Relaxed structures: P63/mmc BaNiO3(10-10) on P63/mmc MoS2(0001)

2 cells of BaNiO3(10-10) on 6 of MoS2(0001), with [1-210] along [1-100]; the film is strained by +0.0% and −2.1% in the plane and +0.9% along its normal. The learned potential PET-MAD placed the film on the substrate, for up to three pairs of terminations. DFT then relaxed up to 6 Å on each side of the interface, with the rest of the substrate held and the rest of the film rigid, and the same atoms of each slab alone.

The interface (20 Ba, 24 Mo, 20 Ni, 60 O and 48 S atoms), relaxed in r2SCAN+rVV10:
172
Lattice="0 5.4989 0 -9.5243 0 0 0 0 60.48" pbc="T T F"
S -7.938 0.918 6.589
S -4.763 0.918 6.589
S -1.589 0.918 6.589
S -6.351 3.667 6.589
S -3.176 3.667 6.589
S -0.001 3.667 6.589
Mo -6.352 1.833 8.145
Mo -3.177 1.833 8.145
Mo -0.002 1.833 8.145
Mo -7.939 4.583 8.145
Mo -4.764 4.583 8.145
Mo -1.59 4.583 8.145
S -7.939 0.918 9.701
S -4.764 0.918 9.701
S -1.589 0.918 9.701
S -6.352 3.668 9.701
S -3.177 3.668 9.701
S -0.002 3.668 9.701
S -6.349 1.833 12.75
S -3.175 1.833 12.75
S 0 1.833 12.75
S -7.937 4.582 12.75
S -4.762 4.582 12.75
S -1.587 4.582 12.75
Mo -7.937 0.916 14.306
Mo -4.762 0.916 14.306
Mo -1.587 0.916 14.306
Mo -6.349 3.666 14.306
Mo -3.175 3.666 14.306
Mo 0 3.666 14.306
S -6.349 1.833 15.862
S -3.175 1.833 15.862
S 0 1.833 15.862
S -7.937 4.582 15.862
S -4.762 4.582 15.862
S -1.587 4.582 15.862
S -7.937 0.916 18.952
S -4.762 0.916 18.952
S -1.587 0.916 18.952
S -6.349 3.666 18.952
S -3.175 3.666 18.952
S 0 3.666 18.952
Mo -6.349 1.833 20.507
Mo -3.175 1.833 20.507
Mo 0 1.833 20.507
Mo -7.937 4.582 20.507
Mo -4.762 4.582 20.507
Mo -1.587 4.582 20.507
S -7.937 0.916 22.063
S -4.762 0.916 22.063
S -1.587 0.916 22.063
S -6.349 3.666 22.063
S -3.175 3.666 22.063
S 0 3.666 22.063
S -9.523 1.829 25.142
S -6.351 1.831 25.141
S -3.172 1.832 25.14
S -7.937 4.575 25.144
S -4.762 4.576 25.138
S -1.585 4.576 25.143
Mo -7.939 0.912 26.695
Mo -4.762 0.907 26.689
Mo -1.583 0.912 26.694
Mo -6.345 3.664 26.701
Mo -3.177 3.667 26.699
Mo 0 3.656 26.701
S -6.34 1.83 28.246
S -3.182 1.833 28.241
S -7.939 4.571 28.247
S 0 1.825 28.265
S -4.761 4.584 28.264
S -1.584 4.574 28.25
Ba -7.262 0.481 31.279
Ba -2.489 0.472 31.281
O -7.242 3.227 31.298
O -2.479 3.224 31.299
O -4.861 1.97 32.007
O -0.097 1.971 32.012
O -4.859 4.479 32.011
O -0.099 4.482 32.007
Ni -8.438 3.228 32.704
Ni -6.044 3.226 32.703
Ni -3.676 3.223 32.704
Ni -1.282 3.225 32.704
O -7.243 1.984 33.442
O -2.478 1.981 33.442
O -7.24 4.47 33.441
O -2.48 4.466 33.443
O -4.861 3.223 34.163
O -0.098 3.228 34.163
Ba -4.877 0.475 34.394
Ba -0.113 0.477 34.396
Ba -7.26 3.226 35.98
Ba -2.498 3.225 35.98
O -7.263 0.476 36.202
O -2.501 0.476 36.202
O -4.882 1.719 36.918
O -0.119 1.719 36.918
O -4.882 4.731 36.918
O -0.12 4.731 36.918
Ni -8.453 0.476 37.644
Ni -6.072 0.476 37.643
Ni -3.691 0.476 37.644
Ni -1.31 0.476 37.643
O -7.263 1.719 38.369
O -2.501 1.719 38.369
O -7.263 4.732 38.369
O -2.501 4.732 38.369
O -4.882 0.476 39.085
O -0.12 0.476 39.085
Ba -4.882 3.225 39.282
Ba -0.12 3.225 39.282
Ba -7.263 0.476 40.912
Ba -2.501 0.476 40.912
O -7.263 3.226 41.109
O -2.501 3.226 41.109
O -4.882 1.982 41.825
O -0.12 1.982 41.825
O -4.882 4.468 41.825
O -0.119 4.468 41.825
Ni -6.072 3.226 42.55
Ni -1.31 3.226 42.55
Ni -8.453 3.225 42.551
Ni -3.691 3.225 42.551
O -7.263 1.982 43.276
O -2.501 1.982 43.276
O -7.263 4.468 43.276
O -2.501 4.468 43.276
O -4.882 3.225 43.992
O -0.12 3.225 43.992
Ba -4.882 0.476 44.189
Ba -0.12 0.476 44.189
Ba -7.263 3.225 45.819
Ba -2.501 3.225 45.819
O -7.263 0.476 46.016
O -2.501 0.476 46.016
O -4.882 1.719 46.732
O -0.119 1.719 46.732
O -4.882 4.731 46.732
O -0.12 4.731 46.732
Ni -8.453 0.476 47.458
Ni -6.072 0.476 47.457
Ni -3.691 0.476 47.458
Ni -1.31 0.476 47.457
O -7.263 1.719 48.183
O -2.501 1.719 48.183
O -7.263 4.732 48.183
O -2.501 4.732 48.183
O -4.882 0.476 48.899
O -0.12 0.476 48.899
Ba -4.882 3.225 49.096
Ba -0.12 3.225 49.096
Ba -7.265 0.476 50.701
Ba -2.503 0.476 50.701
O -7.258 3.227 50.951
O -2.496 3.227 50.951
O -4.878 1.972 51.683
O -0.116 1.972 51.683
O -4.878 4.48 51.682
O -0.116 4.48 51.682
Ni -8.444 3.227 52.417
Ni -6.076 3.227 52.416
Ni -3.682 3.227 52.417
Ni -1.314 3.227 52.416
O -7.259 1.958 53.106
O -2.497 1.958 53.106
O -7.26 4.493 53.107
O -2.498 4.493 53.107
Ba -4.883 0.48 53.849
Ba -0.121 0.48 53.849
O -4.88 3.226 53.83
O -0.118 3.226 53.83

The strained slab of P63/mmc BaNiO3(10-10) alone (20 Ba, 20 Ni and 60 O atoms), relaxed in r2SCAN+rVV10:
100
Lattice="0 5.4989 0 -9.5243 0 0 0 0 35.84" pbc="T T F"
Ba -7.27 0.474 6.641
Ba -2.508 0.474 6.641
O -7.268 3.223 6.661
O -2.506 3.223 6.661
O -4.887 1.964 7.373
O -0.124 1.964 7.373
O -4.886 4.481 7.373
O -0.124 4.481 7.373
Ni -8.464 3.223 8.068
Ni -6.071 3.223 8.068
Ni -3.702 3.223 8.068
Ni -1.309 3.223 8.068
O -7.268 1.976 8.799
O -2.505 1.976 8.799
O -7.268 4.47 8.799
O -2.505 4.47 8.799
O -4.886 3.223 9.525
O -0.124 3.223 9.525
Ba -4.886 0.473 9.769
Ba -0.124 0.473 9.769
Ba -7.268 3.223 11.354
Ba -2.505 3.223 11.354
O -7.265 0.473 11.575
O -2.503 0.473 11.575
O -4.884 1.716 12.291
O -0.121 1.716 12.291
O -4.884 4.728 12.291
O -0.122 4.728 12.291
Ni -8.455 0.472 13.017
Ni -6.074 0.473 13.016
Ni -3.693 0.472 13.017
Ni -1.312 0.473 13.016
O -7.265 1.716 13.743
O -2.503 1.716 13.743
O -7.265 4.729 13.742
O -2.502 4.729 13.742
O -4.884 0.473 14.459
O -0.122 0.473 14.459
Ba -4.884 3.222 14.655
Ba -0.122 3.222 14.655
Ba -7.265 0.473 16.286
Ba -2.503 0.473 16.286
O -7.265 3.222 16.482
O -2.503 3.222 16.482
O -4.884 1.979 17.198
O -0.122 1.979 17.198
O -4.884 4.465 17.198
O -0.121 4.465 17.198
Ni -8.455 3.222 17.925
Ni -6.074 3.223 17.924
Ni -3.693 3.222 17.925
Ni -1.312 3.223 17.924
O -7.265 1.979 18.65
O -2.502 1.979 18.65
O -7.265 4.465 18.65
O -2.503 4.465 18.65
O -4.884 3.222 19.366
O -0.122 3.222 19.366
Ba -4.884 0.473 19.562
Ba -0.122 0.473 19.562
Ba -7.265 3.222 21.193
Ba -2.503 3.222 21.193
O -7.265 0.473 21.39
O -2.503 0.473 21.39
O -4.884 1.716 22.106
O -0.121 1.716 22.106
O -4.884 4.728 22.106
O -0.122 4.728 22.106
Ni -8.455 0.472 22.832
Ni -6.074 0.473 22.831
Ni -3.693 0.472 22.832
Ni -1.312 0.473 22.831
O -7.265 1.716 23.557
O -2.503 1.716 23.557
O -7.265 4.729 23.557
O -2.502 4.729 23.557
O -4.884 0.473 24.273
O -0.122 0.473 24.273
Ba -4.884 3.222 24.47
Ba -0.122 3.222 24.47
Ba -7.267 0.473 26.075
Ba -2.505 0.473 26.075
O -7.26 3.224 26.325
O -2.498 3.224 26.325
O -4.88 1.968 27.057
O -0.118 1.968 27.057
O -4.88 4.477 27.056
O -0.118 4.477 27.056
Ni -8.446 3.224 27.791
Ni -6.078 3.224 27.79
Ni -3.684 3.224 27.791
Ni -1.316 3.224 27.79
O -7.261 1.955 28.479
O -2.499 1.955 28.479
O -7.262 4.49 28.481
O -2.5 4.49 28.481
Ba -4.885 0.476 29.223
Ba -0.123 0.476 29.223
O -4.882 3.223 29.204
O -0.12 3.223 29.204
